Relaxed point defects in MgSnAsP (I212121)

Each is one defect in a periodic cell, named by the atoms that it adds and removes. Nearby atoms may have rearranged, and its site needn't be the most stable one. Unless it was free, the lattice is the bulk crystal's, which may come from another functional.

One interstitial Ne atom (As12Mg12NeP12Sn12, charge -2), relaxed in r2SCAN+rVV10:
49
Lattice="-2.967 -9.016 -5.8371 2.967 -9.016 5.8371 -11.8681 0 0" pbc="T T T"
P -7.138 -9.057 -5.773
Mg -8.837 -7.632 -4.573
Mg -2.925 -7.492 -4.482
Sn -11.989 -10.645 -4.35
Sn -5.709 -10.446 -4.3
As -10.398 -9.056 -3.012
As -7.482 -6.022 -2.973
As -7.363 -11.967 -2.855
As -1.495 -5.967 -2.929
As -1.643 -12.087 -2.817
As -4.251 -8.941 -2.775
Mg -3.041 -4.342 -1.557
Sn -11.842 -7.532 -1.474
Sn -5.932 -7.446 -1.459
Sn -5.918 -13.577 -1.444
Sn -11.882 -13.52 -1.381
Mg -8.957 -10.496 -1.415
Mg -8.91 -4.542 -1.388
Mg -2.965 -10.536 -1.212
P -7.482 -8.915 -0.109
P -4.455 -5.952 -0.073
P -7.405 -15.03 -0.013
P -4.486 -12.133 0.011
P -10.4 -12.02 0.03
P -1.429 -8.948 0.003
P -10.377 -6.073 -0.015
P -1.43 -3.007 -0.002
P -10.387 -0.09 0.005
P -1.483 -14.924 0.091
P -7.553 -3.093 0.105
Ne -4.555 -3.033 0.06
Mg -6.04 -10.532 1.187
Sn -3.018 -7.496 1.32
Sn -8.87 -13.519 1.399
Sn -8.87 -7.496 1.442
Mg -0.006 -4.577 1.367
Mg -0.07 -10.528 1.464
Mg -5.974 -4.534 1.496
Sn -2.944 -13.415 1.552
As -4.609 -8.984 2.582
As -7.35 -12.009 2.884
As 1.468 -8.997 2.917
As -1.473 -6.084 2.893
As -1.725 -11.71 3.047
As -7.374 -6.069 3.052
Sn -8.894 -10.539 4.389
Mg -5.819 -7.669 4.457
Mg 0.075 -7.458 4.506
Sn -3.477 -9.966 4.838

One interstitial Ne atom (As32Mg32NeP32Sn32), relaxed in r2SCAN+rVV10:
129
Lattice="-11.8681 0 11.6742 11.8681 0 11.6742 0 12.0213 11.6742" pbc="T T T"
As -1.439 0.008 2.919
Sn -2.959 1.5 4.405
Sn 2.973 1.503 4.401
Mg 0.005 4.511 4.466
P -4.448 0.042 5.836
P 1.494 0.049 5.84
P -1.472 2.96 5.838
Sn 0.011 1.505 7.278
As -4.414 3.007 8.749
As 1.546 3.01 8.741
As -1.515 5.997 8.761
Sn -5.928 4.505 10.23
Sn 0.032 4.508 10.218
Sn 5.942 4.51 10.24
Sn 0.005 10.515 10.243
Mg -8.892 1.505 10.305
Mg -2.966 1.493 10.288
Mg 2.979 1.503 10.302
Mg 8.907 1.504 10.3
Mg -2.959 7.516 10.296
Mg 2.971 7.519 10.304
P -1.436 3.017 11.632
P -4.421 5.942 11.641
P -7.421 3.061 11.682
P 4.456 3.052 11.675
P 1.495 5.964 11.672
P -1.486 9.064 11.679
Mg -5.926 1.511 13.04
Mg 0.023 1.492 13.042
Mg 5.941 1.503 13.037
Mg 0.01 7.515 13.034
Sn -2.899 4.453 13.066
Sn 2.973 4.506 13.117
As -7.375 0.011 14.592
As -1.439 0.007 14.592
As 4.491 0.007 14.593
As -10.434 2.983 14.597
As -4.464 2.987 14.592
As 1.454 3.001 14.597
As 7.388 2.997 14.596
As -7.441 6.018 14.596
Ne -4.587 6.004 14.593
As -1.424 6.021 14.59
As 4.492 6.019 14.592
As -4.468 9.03 14.602
As 1.455 9.01 14.592
Sn -2.963 1.497 16.073
Sn 2.973 1.503 16.077
Mg 0.006 4.513 16.14
Mg 5.939 4.509 16.14
Sn 2.975 7.516 16.078
Sn 8.907 7.514 16.078
Sn -2.901 7.569 16.126
Mg -5.932 10.519 16.14
Mg 0.023 10.533 16.134
Mg 5.941 10.523 16.139
Mg -5.954 4.5 16.179
P -4.446 0.045 17.514
P 1.489 0.047 17.515
P -7.417 2.951 17.526
P -1.477 2.959 17.509
P 4.46 2.959 17.513
P -10.396 6.064 17.521
P -4.432 6.087 17.548
P 1.487 6.061 17.513
P 7.42 6.056 17.513
P -7.412 8.959 17.505
P 4.463 8.972 17.512
P -1.43 9.007 17.553
Mg -8.893 4.522 18.869
Mg -2.958 4.51 18.877
Mg 2.97 4.506 18.871
Mg 8.906 4.506 18.873
Mg -2.963 10.531 18.887
Mg 2.98 10.522 18.874
Sn -5.925 1.499 18.957
Sn 0.004 1.505 18.952
Sn 5.94 1.497 18.951
Sn -5.929 7.52 18.972
Sn 0.029 7.514 18.977
Sn 5.939 7.512 18.956
Sn 11.863 7.513 18.963
As -4.409 3.014 20.43
As 1.524 3.011 20.432
As -7.45 6.007 20.438
As -1.516 6.01 20.429
As 4.417 5.999 20.427
As -10.345 9.025 20.428
As -4.411 9.033 20.439
As 1.546 9.027 20.444
As 7.458 9.025 20.429
As -7.449 12.014 20.431
As -1.502 12.015 20.433
As 4.427 12.014 20.433
Sn -0.002 4.509 21.907
Sn -5.926 10.527 21.92
Sn 0.013 10.518 21.918
Sn 5.944 10.521 21.915
Mg -2.962 7.518 21.977
Mg 2.975 7.502 21.982
P -1.483 3.052 23.347
P -4.44 5.967 23.349
P 1.481 5.958 23.342
P -7.415 9.066 23.349
P -1.479 9.063 23.35
P 4.446 9.069 23.339
P -10.374 11.976 23.347
P 1.5 11.976 23.348
P 7.428 11.98 23.347
P -4.441 11.983 23.354
Mg -0.001 1.496 24.704
Mg -5.928 7.517 24.71
Mg 0.005 7.512 24.709
Mg 5.917 7.524 24.683
Sn -2.963 4.508 24.792
Sn 2.941 4.503 24.796
Sn -8.895 10.521 24.793
Sn -2.96 10.521 24.792
Sn 2.971 10.518 24.793
Sn 8.903 10.526 24.796
As -1.442 6.018 26.267
As -4.48 9.011 26.269
As 1.434 9.026 26.266
Sn 2.939 7.519 27.749
Mg -0.001 10.528 27.821
P -1.476 8.972 29.189
Mg -2.961 10.521 30.549
Mg 2.977 10.515 30.544
As -1.511 12.014 32.106
